Relaxed structures from a DFT study of one Al atom on free-standing monolayer h-BN with a Stone-Wales defect

They can include metastable forms and reference structures, such as a clean host or a free molecule. Learned potentials proposed many of the starting structures, and made any amorphous part.

A slab (AlB36N36, net moment 1 μB), relaxed in r2SCAN+rVV10:
73
Lattice="14.9964 0 0 -7.4982 12.9873 0 0 0 14" pbc="T T F"
N 6.788 10.277 5.358
B 5.54 11.03 5.448
B 6.827 8.872 5.518
N 4.287 10.368 5.503
N 5.57 8.19 5.59
B 4.318 8.936 5.614
N 8.103 8.222 5.718
B 3.086 11.147 5.727
B 7.915 11.088 5.692
N 5.662 12.449 5.653
N 3.073 8.269 5.842
B 11.97 0.275 5.907
N 6.878 6.078 5.941
B 5.61 6.789 5.869
B 8.132 6.789 5.887
B 1.828 9.016 5.922
B 9.311 9.003 5.869
N -5.76 10.479 5.915
N 1.82 10.457 5.851
N 3.159 12.589 5.866
B 7.1 12.558 5.905
B 9.4 0.325 6.039
N 9.389 6.083 6.037
N -4.425 8.296 6.025
B 0.574 11.186 6.001
B 9.421 4.637 6.139
B 6.901 4.653 6.149
N 4.367 6.125 6.113
B 10.617 6.836 6.092
B 3.113 6.861 6.11
N 0.575 8.325 6.105
B -0.684 9.047 6.11
B -3.198 9.054 6.092
N -3.239 10.515 6.109
N -0.699 10.491 6.073
N 0.607 12.624 6.077
B 6.845 0.357 6.227
N 12.007 1.719 6.183
N 9.436 1.763 6.151
B 8.17 2.488 6.213
B 10.723 2.457 6.189
N 8.162 3.928 6.171
N 10.685 3.912 6.222
N -3.124 6.116 6.24
N -1.937 8.332 6.16
B -4.526 11.234 6.162
B -1.964 11.213 6.155
N 6.893 1.793 6.298
N 5.648 3.965 6.34
B 11.922 4.654 6.312
B -1.904 6.884 6.268
B 0.602 6.899 6.312
N -1.955 12.655 6.275
B 5.648 2.526 6.428
B 13.259 2.454 6.441
B 4.405 4.72 6.389
N -0.648 6.185 6.417
N 1.874 6.202 6.391
B 4.29 0.401 6.466
N 0.232 0.623 6.491
N -1.81 3.936 6.487
N -4.559 12.696 6.487
N 4.384 1.836 6.616
B -0.614 4.754 6.607
N -0.388 1.906 6.692
N 3.174 4.071 6.704
B 1.917 4.807 6.692
B 3.194 2.641 6.836
B 1.699 0.615 6.857
N 0.661 4.145 6.884
B 0.734 2.742 6.958
N 1.962 2.013 7.085
Al -5.166 12.113 8.642

A slab (AlB36N36, net moment 1 μB), relaxed in r2SCAN+rVV10:
73
Lattice="14.9964 0 0 -7.4982 12.9873 0 0 0 14" pbc="T T F"
Al 7.036 11.659 5.21
N 6.76 10.284 7.012
B 5.506 11.022 7.21
B 6.815 8.878 7.255
N 4.262 10.371 7.329
N 5.561 8.21 7.425
B 7.933 11.124 7.372
N 5.669 12.442 7.399
N 8.098 8.245 7.461
B 4.303 8.944 7.473
B 9.314 9.036 7.618
N -5.75 10.498 7.633
B 3.07 11.158 7.554
B 7.129 12.545 7.637
N 3.157 12.604 7.647
B 11.964 0.29 7.655
B 5.611 6.815 7.746
B 8.131 6.815 7.677
N 1.81 10.474 7.716
B 9.394 0.345 7.824
N 6.879 6.106 7.785
N 9.39 6.106 7.819
N -4.429 8.319 7.816
N 3.067 8.288 7.756
B 1.82 9.035 7.824
B 0.562 11.207 7.845
N 12.016 1.729 7.922
N 9.438 1.783 7.923
B 10.726 2.474 7.947
B 9.424 4.659 7.923
B 10.618 6.859 7.881
B -3.208 9.084 7.93
N -0.709 10.514 7.935
B -4.547 11.279 7.921
N 0.602 12.646 7.882
B 6.836 0.381 8.024
B 8.172 2.51 8.005
N 10.691 3.928 7.988
N 8.166 3.951 7.975
B 6.906 4.68 7.992
N -3.123 6.134 8.044
N 4.374 6.16 8.044
B 3.113 6.887 8.046
N 0.569 8.348 8.021
N -1.945 8.356 8.029
B -0.693 9.071 7.996
N -3.256 10.545 7.957
B -1.978 11.24 7.99
N 6.895 1.818 8.095
B 11.928 4.67 8.092
B -1.907 6.907 8.118
N -1.963 12.683 8.069
B 4.266 0.425 8.227
N 0.275 0.629 8.213
B 13.274 2.462 8.182
B 5.653 2.551 8.247
N 5.656 3.995 8.209
B 0.599 6.922 8.227
N -4.574 12.745 8.168
N -1.803 3.945 8.265
B 4.416 4.752 8.298
N -0.652 6.205 8.291
N 1.874 6.229 8.329
B 1.745 0.673 8.389
N -0.367 1.91 8.406
N 4.388 1.864 8.401
B -0.614 4.767 8.438
B 3.212 2.664 8.638
N 3.183 4.098 8.603
B 1.919 4.826 8.589
B 0.737 2.748 8.711
N 0.659 4.153 8.721
N 1.97 2.019 8.79

A slab (AlB36N36, net moment 1 μB), relaxed in r2SCAN+rVV10:
73
Lattice="14.9964 0 0 -7.4982 12.9873 0 0 0 14" pbc="T T F"
Al -5.656 11.548 5.333
N 6.748 10.25 6.99
B 5.523 11.007 7.133
B 7.912 11.113 7.112
B 6.813 8.88 7.285
N 4.274 10.357 7.309
N 5.659 12.44 7.263
N 8.108 8.233 7.446
N -5.726 10.492 7.422
B 7.111 12.555 7.397
B 11.975 0.275 7.541
N 5.569 8.202 7.509
B 4.316 8.94 7.527
B 9.326 9.005 7.514
B 3.082 11.145 7.515
N 3.16 12.593 7.566
B 9.403 0.334 7.736
B 8.139 6.806 7.679
N -4.414 8.306 7.729
N 1.822 10.461 7.706
N 12.018 1.725 7.793
N 9.443 1.774 7.83
B 10.732 2.463 7.845
N 6.889 6.1 7.831
N 9.4 6.095 7.781
B 5.62 6.813 7.821
B 10.629 6.843 7.818
N 3.081 8.284 7.831
B 0.575 11.195 7.8
B -4.513 11.264 7.764
N 0.609 12.635 7.8
B 6.846 0.371 7.927
B 8.179 2.499 7.935
N 8.173 3.941 7.941
N 10.697 3.918 7.905
B 9.431 4.647 7.874
B 1.833 9.027 7.858
B -3.191 9.066 7.856
N -3.238 10.527 7.874
N -0.697 10.501 7.892
B -1.962 11.227 7.908
N 0.284 0.634 7.95
N 6.9 1.807 8.013
B 13.274 2.454 8.04
B 6.915 4.671 7.999
B 11.935 4.657 8.01
N -3.113 6.122 7.976
N -1.934 8.342 7.983
N 0.58 8.337 8.043
B -0.68 9.058 7.976
N -4.567 12.735 7.974
N -1.955 12.671 7.952
B 4.28 0.417 8.085
N 4.385 6.152 8.12
B -1.896 6.891 8.07
B 3.125 6.882 8.118
B 1.741 0.665 8.189
N -0.361 1.901 8.223
B 5.661 2.538 8.185
N -1.797 3.933 8.167
N 5.664 3.981 8.207
B 0.608 6.91 8.243
N 4.391 1.847 8.299
B 4.424 4.736 8.322
N -0.645 6.189 8.265
B -0.61 4.749 8.378
N 1.881 6.216 8.372
B 3.212 2.638 8.559
B 0.734 2.722 8.592
N 3.185 4.071 8.589
B 1.921 4.804 8.584
N 1.966 1.984 8.66
N 0.659 4.125 8.667

A slab (AlB36N36, net moment 1 μB), relaxed in r2SCAN+rVV10:
73
Lattice="14.9964 0 0 -7.4982 12.9873 0 0 0 14" pbc="T T F"
B 4.37 0.363 5.634
B 6.869 0.363 5.626
B 9.368 0.362 5.625
B 11.866 0.359 5.629
N 4.37 1.806 5.632
N 6.869 1.806 5.628
N 9.368 1.806 5.632
B 3.122 2.529 5.637
B 5.62 2.528 5.629
B 8.118 2.527 5.631
B 10.615 2.528 5.644
N 0.621 3.975 5.607
N 3.12 3.971 5.622
N 5.619 3.97 5.625
N 8.118 3.97 5.633
N 10.618 3.97 5.645
B -0.627 4.694 5.628
B 1.871 4.694 5.608
B 4.37 4.692 5.62
B 6.868 4.692 5.627
B 9.367 4.692 5.637
B 11.866 4.693 5.644
N -3.129 6.135 5.633
N -0.63 6.135 5.617
N 1.87 6.136 5.6
N 4.369 6.135 5.61
N 6.869 6.135 5.624
N 9.368 6.134 5.634
B -1.879 6.857 5.625
B 0.621 6.857 5.608
B 3.12 6.857 5.604
B 5.619 6.856 5.615
B 8.118 6.856 5.629
B 10.617 6.856 5.633
N -4.379 8.299 5.63
N -1.88 8.299 5.622
N 0.62 8.3 5.607
N 3.119 8.299 5.602
N 5.619 8.299 5.612
N 8.118 8.299 5.628
B -3.129 9.021 5.627
B -0.63 9.021 5.615
B 1.87 9.021 5.605
B 4.369 9.02 5.606
B 6.868 9.02 5.622
B 9.368 9.02 5.631
N -5.629 10.463 5.635
N -3.129 10.464 5.629
N -0.63 10.464 5.617
N 1.869 10.464 5.607
N 4.368 10.463 5.602
N 6.868 10.463 5.624
B -4.379 11.184 5.635
B -1.879 11.185 5.625
B 0.62 11.185 5.615
B 3.119 11.184 5.608
B 5.617 11.183 5.61
B 8.118 11.182 5.639
N -4.379 12.628 5.638
N -1.88 12.629 5.628
N 0.62 12.628 5.621
N 3.119 12.628 5.617
N 5.616 12.625 5.609
B 14.362 0.349 5.688
B 1.872 0.361 5.653
N -0.629 1.805 5.74
N 1.871 1.806 5.657
N 11.868 1.805 5.653
B 0.629 2.538 5.687
B 13.108 2.532 5.674
N -1.879 3.97 5.653
N -6.878 12.627 5.658
Al -0.358 1.648 8.4

A slab (AlB36N36, net moment 1 μB), relaxed in r2SCAN+rVV10:
73
Lattice="14.9964 0 0 -7.4982 12.9873 0 0 0 14" pbc="T T F"
B -6.619 11.839 5.632
N 1.087 0.158 6.075
Al 14.462 0.427 6.85
B 8.048 10.796 6.864
B 2.027 0.586 7.083
N 5.482 12.516 7.174
N 6.784 10.339 7.383
B 5.529 11.097 7.415
N -5.666 10.416 7.464
N -4.38 12.679 7.479
B 11.831 0.338 7.566
N -0.61 1.99 7.611
B -4.428 11.213 7.557
N 11.873 1.803 7.738
N 1.895 1.918 7.66
B 4.35 0.391 7.817
B 0.638 2.646 7.801
B 13.111 2.588 7.824
B 9.339 9.009 7.841
N 4.317 10.43 7.808
N 3.086 12.626 7.8
B 9.346 0.368 7.937
B 10.621 2.523 7.938
B 6.817 8.975 7.853
N -3.189 10.497 7.851
B -1.927 11.208 7.948
B 3.08 11.181 7.882
N -1.91 12.65 7.945
B 6.843 0.378 8.02
N 4.357 1.832 7.981
N 9.361 1.811 7.977
B 3.12 2.582 7.996
N -4.413 8.316 8.038
N 8.088 8.289 7.954
B -3.173 9.054 8.009
B 0.582 11.201 8.045
N 0.593 12.642 8.01
N 6.855 1.818 8.081
B 5.605 2.541 8.12
B 8.11 2.533 8.084
N -1.904 4.008 8.095
N 10.608 3.969 8.078
B 9.357 4.691 8.145
B 11.843 4.715 8.134
B 8.097 6.856 8.135
B 10.589 6.873 8.142
N 5.583 8.292 8.117
B 4.33 9.013 8.062
N -0.676 10.488 8.063
N 1.833 10.476 8.057
N 0.618 4.036 8.155
N 8.106 3.974 8.162
B -0.652 4.73 8.191
B 6.856 4.696 8.233
N 6.85 6.139 8.241
N 9.349 6.139 8.162
N -3.159 6.159 8.195
B -1.915 6.89 8.218
N -1.924 8.335 8.151
N 0.582 8.329 8.25
N 3.086 8.316 8.241
B -0.67 9.049 8.154
B 1.835 9.04 8.186
N 3.108 4.001 8.261
N 5.605 3.98 8.25
B 1.862 4.737 8.279
B 4.357 4.709 8.31
N -0.662 6.171 8.284
B 0.59 6.888 8.312
B 3.098 6.88 8.34
B 5.596 6.859 8.259
N 1.846 6.172 8.368
N 4.348 6.151 8.355

A slab (AlB36N36, net moment 1 μB), relaxed in r2SCAN+rVV10:
73
Lattice="14.9964 0 0 -7.4982 12.9873 0 0 0 14" pbc="T T F"
Al 14.12 0.548 5.746
N -6.854 12.812 6.453
N -0.687 2.093 6.683
B 1.883 0.424 6.933
N 1.875 1.883 6.993
B 0.601 2.643 7.002
B 13.135 2.645 7.249
B 3.113 2.562 7.302
N 4.359 1.818 7.401
N 11.94 1.806 7.446
N 0.622 4.031 7.425
N -4.443 12.648 7.396
B 4.336 0.372 7.459
B 11.997 0.351 7.549
B 5.619 2.523 7.547
N 3.118 3.991 7.502
N 5.791 12.523 7.522
B 6.875 0.366 7.602
B 9.424 0.36 7.632
N 6.881 1.806 7.59
N 9.409 1.8 7.629
B 10.666 2.518 7.606
N -1.88 4.037 7.612
B -0.626 4.746 7.598
B 1.869 4.721 7.566
B 7.397 12.504 7.598
N -1.897 12.647 7.594
N 0.648 12.639 7.645
B 8.142 2.517 7.657
N 5.622 3.962 7.657
N 10.64 3.965 7.728
B 4.367 4.684 7.668
B -1.91 11.21 7.71
B 0.62 11.2 7.717
N 3.21 12.631 7.651
N 8.134 3.957 7.753
B 6.875 4.671 7.788
B 9.384 4.678 7.82
B 11.871 4.725 7.767
N 4.358 6.115 7.828
N -0.636 6.178 7.773
N 1.862 6.153 7.751
B 0.616 6.886 7.79
B 3.112 6.851 7.832
N 0.611 8.329 7.831
B 1.866 9.036 7.832
B -0.644 9.052 7.827
N -3.178 10.507 7.812
N -0.645 10.494 7.756
N 1.877 10.481 7.77
B -4.451 11.232 7.776
B 3.14 11.185 7.752
N 6.869 6.106 7.944
N -3.136 6.164 7.893
B 5.608 6.812 7.948
B -1.889 6.893 7.863
N -1.899 8.339 7.889
N 3.106 8.293 7.891
B -3.157 9.061 7.923
N 4.363 10.431 7.87
B 5.618 11.101 7.896
N 9.374 6.12 7.961
B 8.121 6.828 8.037
B 10.609 6.874 7.971
N 5.594 8.244 8.049
N -4.399 8.322 8.025
B 4.358 8.987 7.954
B 9.347 9.036 8.134
N -5.671 10.498 8.137
N 8.113 8.267 8.178
B 6.841 8.935 8.18
N 6.811 10.359 8.251
B 8.027 11.126 8.254

A slab (AlB36N36, net moment 1 μB), relaxed in r2SCAN+rVV10:
73
Lattice="14.9964 0 0 -7.4982 12.9873 0 0 0 14" pbc="T T F"
N 6.807 10.355 5.738
B 8.022 11.122 5.743
N 8.109 8.262 5.818
B 6.836 8.93 5.811
N 5.589 8.239 5.942
B 9.343 9.032 5.865
N -5.675 10.495 5.862
N 9.37 6.116 6.043
B 5.603 6.808 6.05
B 8.116 6.823 5.963
B 10.605 6.87 6.035
N -4.403 8.319 5.978
B 4.353 8.982 6.039
N 6.865 6.102 6.056
N -3.14 6.161 6.118
B -1.893 6.889 6.148
N -1.904 8.336 6.118
N 3.102 8.289 6.108
B -3.162 9.057 6.081
N 4.359 10.427 6.121
B 5.614 11.097 6.095
B 6.871 4.667 6.216
B 9.38 4.675 6.187
B 11.867 4.721 6.244
N 4.354 6.111 6.175
N -0.64 6.174 6.241
B 3.108 6.847 6.172
B 0.611 6.883 6.221
N 0.606 8.326 6.176
B -0.649 9.048 6.179
B 1.862 9.032 6.169
N -3.183 10.504 6.191
N -0.65 10.49 6.248
N 1.872 10.477 6.229
B -4.455 11.228 6.226
B 3.136 11.181 6.245
N 5.618 3.959 6.35
N 8.129 3.953 6.253
N 10.636 3.961 6.282
B 4.362 4.68 6.34
N 1.858 6.149 6.26
B -1.914 11.206 6.294
B 0.616 11.197 6.285
N 3.206 12.626 6.35
B 6.871 0.362 6.403
B 9.42 0.355 6.372
N 6.877 1.802 6.417
N 9.405 1.796 6.378
B 8.138 2.513 6.351
B 10.663 2.514 6.402
N -1.884 4.034 6.402
B -0.631 4.742 6.416
B 1.865 4.718 6.446
B 7.391 12.498 6.404
N -1.902 12.643 6.41
N 0.644 12.636 6.358
B 11.994 0.346 6.453
B 4.331 0.368 6.546
B 5.614 2.519 6.46
N 3.114 3.987 6.508
N 5.787 12.518 6.473
N 4.355 1.814 6.607
N 11.937 1.801 6.562
N 0.618 4.028 6.589
N -4.448 12.644 6.607
B 3.109 2.558 6.708
B 13.131 2.641 6.762
N 1.871 1.878 7.016
B 0.597 2.639 7.009
B 1.878 0.419 7.072
N -0.691 2.088 7.328
N -6.86 12.805 7.549
Al 14.119 0.543 8.262

A slab (AlB36N36, net moment 1 μB), relaxed in r2SCAN+rVV10:
73
Lattice="14.9964 0 0 -7.4982 12.9873 0 0 0 14" pbc="T T F"
N 1.846 6.172 5.638
N 4.347 6.151 5.637
N 5.604 3.98 5.749
B 1.861 4.738 5.737
B 4.356 4.709 5.692
N 6.849 6.14 5.743
N -0.662 6.172 5.727
B 0.589 6.889 5.694
B 3.097 6.88 5.654
B 5.596 6.859 5.724
N 0.581 8.33 5.748
N 3.086 8.317 5.745
N 3.107 4.002 5.754
N 8.106 3.974 5.832
B -0.652 4.732 5.828
B 6.855 4.696 5.758
B 9.357 4.692 5.849
N 9.349 6.139 5.826
N -3.159 6.159 5.806
B -1.915 6.89 5.785
B 8.097 6.856 5.847
B 10.589 6.874 5.85
N -1.924 8.336 5.848
B -0.67 9.049 5.844
B 1.835 9.041 5.805
N 6.854 1.819 5.919
B 5.605 2.542 5.884
B 8.11 2.534 5.914
N -1.904 4.01 5.922
N 0.618 4.038 5.872
N 10.608 3.97 5.923
B 11.843 4.716 5.873
N 5.583 8.293 5.857
B 4.33 9.014 5.916
N -0.676 10.489 5.934
N 1.833 10.478 5.932
B 0.582 11.202 5.95
B 6.843 0.379 5.98
N 4.356 1.833 6.03
N 9.36 1.812 6.022
B 3.119 2.583 6.022
N -4.413 8.317 5.951
N 8.088 8.29 6.023
B -3.173 9.055 5.986
N 0.593 12.643 5.987
B 9.346 0.369 6.059
B 10.621 2.524 6.065
B 6.817 8.976 6.121
B 9.339 9.01 6.142
N -3.189 10.498 6.145
B -1.927 11.209 6.051
B 3.081 11.182 6.104
N -1.91 12.65 6.057
B 4.35 0.391 6.19
B 0.638 2.65 6.231
B 13.11 2.591 6.197
N 4.318 10.432 6.169
N 3.087 12.627 6.192
N 11.873 1.804 6.269
B 11.831 0.338 6.431
N 1.895 1.92 6.367
N -0.611 1.996 6.426
B -4.429 11.213 6.439
N -5.667 10.416 6.522
N -4.38 12.679 6.527
N 6.784 10.339 6.593
B 5.529 11.097 6.564
N 5.483 12.514 6.815
B 2.028 0.584 6.931
B 8.045 10.791 7.121
Al 14.461 0.421 7.163
N 1.087 0.145 7.934
B -6.622 11.822 8.363

A slab (AlB36N36, net moment 1 μB), relaxed in r2SCAN+rVV10:
73
Lattice="14.9964 0 0 -7.4982 12.9873 0 0 0 14" pbc="T T F"
Al -0.355 1.635 5.601
B 14.365 0.345 8.321
N -0.626 1.8 8.27
N 1.875 1.801 8.348
B 0.632 2.532 8.318
B 13.111 2.527 8.332
N -1.876 3.965 8.348
N -6.875 12.622 8.345
B 1.875 0.357 8.35
B 4.373 0.358 8.364
B 6.872 0.358 8.369
B 9.37 0.357 8.373
B 11.869 0.354 8.376
N 4.373 1.801 8.365
N 6.872 1.801 8.367
N 9.371 1.801 8.366
N 11.871 1.8 8.352
B 3.125 2.524 8.362
B 5.623 2.523 8.366
B 8.121 2.522 8.365
B 10.618 2.523 8.357
N 0.624 3.97 8.39
N 3.123 3.966 8.374
N 5.622 3.965 8.368
N 8.121 3.965 8.362
N 10.621 3.965 8.354
B -0.624 4.689 8.369
B 1.874 4.689 8.385
B 4.372 4.687 8.373
B 6.871 4.687 8.366
B 9.37 4.687 8.358
B 11.869 4.688 8.354
N -3.126 6.13 8.361
N -0.627 6.13 8.376
N 1.873 6.131 8.389
N 4.372 6.13 8.38
N 6.872 6.13 8.369
N 9.371 6.13 8.36
B -1.876 6.852 8.367
B 0.624 6.852 8.382
B 3.123 6.852 8.385
B 5.622 6.851 8.377
B 8.121 6.851 8.365
B 10.62 6.851 8.361
N -4.376 8.294 8.364
N -1.877 8.294 8.369
N 0.623 8.294 8.382
N 3.122 8.294 8.388
N 5.622 8.294 8.383
N 8.121 8.294 8.367
B -3.126 9.015 8.365
B -0.627 9.016 8.374
B 1.873 9.016 8.386
B 4.372 9.015 8.389
B 6.871 9.015 8.375
B 9.371 9.015 8.364
N -5.625 10.458 8.363
N -3.126 10.459 8.366
N -0.627 10.459 8.374
N 1.872 10.459 8.386
N 4.371 10.458 8.397
N 6.871 10.458 8.376
B -4.376 11.179 8.363
B -1.876 11.18 8.368
B 0.623 11.18 8.378
B 3.122 11.179 8.389
B 5.62 11.178 8.392
B 8.121 11.177 8.361
N -4.376 12.623 8.362
N -1.877 12.623 8.367
N 0.623 12.623 8.374
N 3.122 12.623 8.384
N 5.618 12.62 8.399

A slab (AlB36N36, net moment 1 μB), relaxed in r2SCAN+rVV10:
73
Lattice="14.9964 0 0 -7.4982 12.9873 0 0 0 14" pbc="T T F"
Al -6.875 12.951 5.596
B 1.887 0.371 8.311
B 14.356 0.371 8.314
N -0.627 1.813 8.336
N 1.874 1.814 8.347
B 0.624 2.536 8.346
N -5.626 10.471 8.344
B 8.121 11.182 8.326
N -6.875 12.635 8.258
B 4.375 0.369 8.394
B 6.872 0.369 8.401
B 9.37 0.369 8.401
B 11.868 0.369 8.394
N 4.373 1.812 8.383
N 6.872 1.812 8.395
N 9.371 1.812 8.394
N 11.87 1.812 8.378
B 3.126 2.535 8.367
B 5.623 2.533 8.385
B 8.121 2.533 8.39
B 10.62 2.533 8.382
B 13.117 2.535 8.359
N -1.877 3.977 8.364
N 0.623 3.976 8.362
N 3.123 3.977 8.372
N 5.622 3.977 8.38
N 8.121 3.977 8.381
N 10.62 3.977 8.375
B -0.627 4.698 8.365
B 1.874 4.698 8.369
B 4.373 4.698 8.376
B 6.872 4.698 8.378
B 9.371 4.698 8.375
B 11.87 4.698 8.37
N -3.126 6.141 8.371
N -0.627 6.141 8.373
N 1.873 6.141 8.376
N 4.373 6.141 8.377
N 6.872 6.141 8.372
N 9.371 6.141 8.369
B -1.877 6.862 8.374
B 0.623 6.862 8.378
B 3.123 6.862 8.379
B 5.622 6.862 8.374
B 8.121 6.861 8.366
B 10.621 6.862 8.369
N -4.376 8.306 8.367
N -1.876 8.305 8.381
N 0.623 8.305 8.387
N 3.123 8.305 8.385
N 5.622 8.306 8.373
N 8.121 8.306 8.357
B -3.125 9.027 8.376
B -0.626 9.027 8.388
B 1.873 9.027 8.39
B 4.372 9.027 8.381
B 6.871 9.025 8.361
B 9.372 9.025 8.356
N -3.126 10.47 8.384
N -0.626 10.47 8.398
N 1.873 10.47 8.4
N 4.372 10.47 8.389
N 6.872 10.47 8.352
B -4.372 11.193 8.37
B -1.875 11.192 8.396
B 0.623 11.192 8.401
B 3.122 11.192 8.398
B 5.618 11.192 8.376
N -4.371 12.633 8.391
N -1.875 12.634 8.403
N 0.623 12.634 8.404
N 3.121 12.634 8.404
N 5.618 12.633 8.395

A slab (AlB36N36, net moment 1 μB), relaxed in r2SCAN+rVV10:
73
Lattice="14.9964 0 0 -7.4982 12.9873 0 0 0 14" pbc="T T F"
Al -0.91 1.635 5.592
B 14.371 0.344 8.333
N -0.631 1.798 8.282
B 0.628 2.525 8.344
B 13.108 2.53 8.33
B 1.87 0.353 8.387
B 4.369 0.355 8.387
B 6.868 0.356 8.386
B 9.366 0.356 8.381
B 11.865 0.355 8.363
N 1.869 1.799 8.367
N 4.368 1.799 8.381
N 6.867 1.799 8.384
N 9.366 1.799 8.382
N 11.865 1.799 8.36
B 3.121 2.521 8.372
B 5.618 2.521 8.381
B 8.117 2.521 8.384
B 10.614 2.522 8.378
N -1.881 3.968 8.405
N 0.619 3.963 8.36
N 3.118 3.963 8.369
N 5.618 3.963 8.38
N 8.117 3.964 8.387
N 10.616 3.964 8.391
B -0.633 4.688 8.384
B 1.871 4.687 8.369
B 4.369 4.685 8.375
B 6.868 4.685 8.384
B 9.367 4.686 8.392
B 11.865 4.687 8.403
N -3.13 6.129 8.408
N -0.63 6.129 8.393
N 1.869 6.128 8.378
N 4.368 6.128 8.378
N 6.868 6.128 8.387
N 9.367 6.128 8.399
B 3.119 6.85 8.379
B 5.618 6.849 8.383
B 8.118 6.849 8.394
B 10.616 6.85 8.404
B -1.881 6.85 8.401
B 0.619 6.85 8.385
N -4.38 8.293 8.405
N -1.88 8.293 8.401
N 0.619 8.293 8.388
N 3.119 8.292 8.381
N 5.618 8.292 8.384
N 8.117 8.292 8.398
B -3.13 9.014 8.403
B -0.631 9.014 8.393
B 1.869 9.014 8.383
B 4.368 9.013 8.381
B 6.868 9.013 8.389
B 9.367 9.013 8.403
N -5.629 10.456 8.408
N -3.13 10.457 8.401
N -0.63 10.457 8.392
N 1.869 10.457 8.383
N 4.368 10.456 8.379
N 6.868 10.456 8.389
B -4.38 11.178 8.401
B -1.88 11.178 8.394
B 0.619 11.179 8.386
B 3.119 11.178 8.379
B 5.618 11.175 8.375
B 8.119 11.176 8.403
N -6.876 12.619 8.407
N -4.379 12.622 8.395
N -1.88 12.622 8.39
N 0.619 12.622 8.385
N 3.119 12.622 8.377
N 5.618 12.62 8.356

A slab (AlB36N36, net moment 1 μB), relaxed in r2SCAN+rVV10:
73
Lattice="14.9964 0 0 -7.4982 12.9873 0 0 0 14" pbc="T T F"
Al 0.831 0.575 5.442
N 6.751 10.238 6.929
B 5.509 10.987 7.036
B 7.917 11.064 7.048
N 5.632 12.414 7.116
B 7.102 12.555 7.091
B 6.804 8.852 7.196
N 4.263 10.332 7.201
N 8.089 8.207 7.341
N -5.76 10.468 7.314
B 11.957 0.246 7.382
N 5.556 8.178 7.389
B 4.302 8.914 7.404
B 9.303 8.994 7.391
B 3.066 11.119 7.382
N 3.142 12.565 7.424
B 9.387 0.307 7.591
N 12.005 1.702 7.614
N 9.383 6.069 7.637
B 8.122 6.779 7.551
N -4.434 8.283 7.576
N 1.804 10.434 7.556
B -4.547 11.242 7.605
B 0.557 11.169 7.643
N 0.296 0.624 7.728
N 9.428 1.748 7.681
B 10.716 2.439 7.68
N 10.682 3.893 7.74
B 9.415 4.622 7.722
N 6.872 6.072 7.696
B 5.604 6.784 7.686
B 10.61 6.822 7.662
N 3.064 8.256 7.685
B -3.213 9.044 7.676
B 1.815 9 7.702
N -3.262 10.507 7.677
N -0.716 10.475 7.718
B -1.983 11.203 7.736
N 0.594 12.609 7.656
B 6.832 0.344 7.79
B 13.259 2.433 7.84
B 8.164 2.473 7.794
N 8.157 3.914 7.797
B 11.919 4.634 7.837
N -3.129 6.098 7.806
N -1.952 8.317 7.803
B -0.699 9.033 7.799
N -1.967 12.645 7.813
N 6.886 1.78 7.882
B 6.898 4.643 7.861
B -1.914 6.867 7.896
N 0.562 8.31 7.874
N -4.569 12.708 7.85
B 4.268 0.388 7.963
B 1.759 0.651 8.031
N -0.356 1.885 8
N -1.809 3.908 7.984
N 4.367 6.123 7.975
B 3.107 6.854 7.969
B 5.645 2.511 8.06
N 5.648 3.954 8.075
N -0.662 6.163 8.095
B 0.59 6.884 8.079
N 4.377 1.82 8.189
B -0.625 4.724 8.211
B 4.407 4.709 8.188
N 1.862 6.189 8.22
B 0.727 2.7 8.442
B 1.905 4.779 8.449
B 3.199 2.613 8.453
N 3.169 4.047 8.469
N 0.64 4.101 8.527
N 1.95 1.959 8.558

A slab (AlB36N36, net moment 1 μB), relaxed in r2SCAN+rVV10:
73
Lattice="14.9964 0 0 -7.4982 12.9873 0 0 0 14" pbc="T T F"
Al 7.173 12.125 5.554
N 1.989 2.033 6.835
B 0.754 2.759 6.859
N 0.687 4.157 6.948
N 0.235 0.575 6.996
N -0.379 1.913 6.953
B 3.231 2.676 7.03
B 1.779 0.66 7.052
N 3.196 4.099 7.128
B 1.939 4.829 7.134
N 4.406 1.868 7.203
B 13.265 2.468 7.238
N -1.792 3.952 7.238
B -0.596 4.775 7.159
B 4.292 0.424 7.291
N -0.63 6.207 7.332
N -4.558 12.736 7.278
B 5.672 2.556 7.366
B 11.939 4.676 7.415
B 4.432 4.754 7.417
N 1.892 6.227 7.4
B 0.619 6.924 7.448
N -1.943 12.682 7.446
B 6.858 0.382 7.507
N 12.023 1.734 7.496
N 6.913 1.82 7.463
B 8.19 2.515 7.537
B 10.737 2.48 7.522
N 10.703 3.935 7.505
N 5.67 3.996 7.458
N -3.106 6.138 7.488
B -1.888 6.91 7.456
N -1.923 8.359 7.54
N -3.233 10.545 7.549
B -1.954 11.239 7.532
N 9.454 1.787 7.573
N 8.182 3.956 7.592
B 6.924 4.686 7.633
B 9.439 4.666 7.61
B 10.635 6.862 7.645
N 0.591 8.351 7.632
B -3.188 9.083 7.599
B -0.67 9.074 7.599
N -0.687 10.517 7.626
B -4.528 11.266 7.551
N 0.623 12.649 7.644
B 9.416 0.348 7.682
N 9.408 6.111 7.719
N 4.389 6.159 7.678
B 3.132 6.891 7.674
N -4.407 8.321 7.702
B 0.587 11.21 7.716
B 11.989 0.291 7.785
N 6.899 6.11 7.843
B 1.842 9.042 7.827
N -5.73 10.501 7.837
B 5.632 6.824 7.922
B 8.152 6.824 7.886
N 3.088 8.299 7.929
B 9.332 9.037 7.885
N 1.834 10.483 7.885
N 3.177 12.611 7.851
B 7.156 12.567 7.851
B 7.933 11.115 8.031
B 3.101 11.171 8.016
N 5.691 12.469 8.028
N 8.123 8.255 8.06
N 5.587 8.222 8.207
B 4.334 8.965 8.17
B 6.845 8.91 8.281
N 4.299 10.4 8.274
B 5.561 11.05 8.324
N 6.798 10.309 8.446
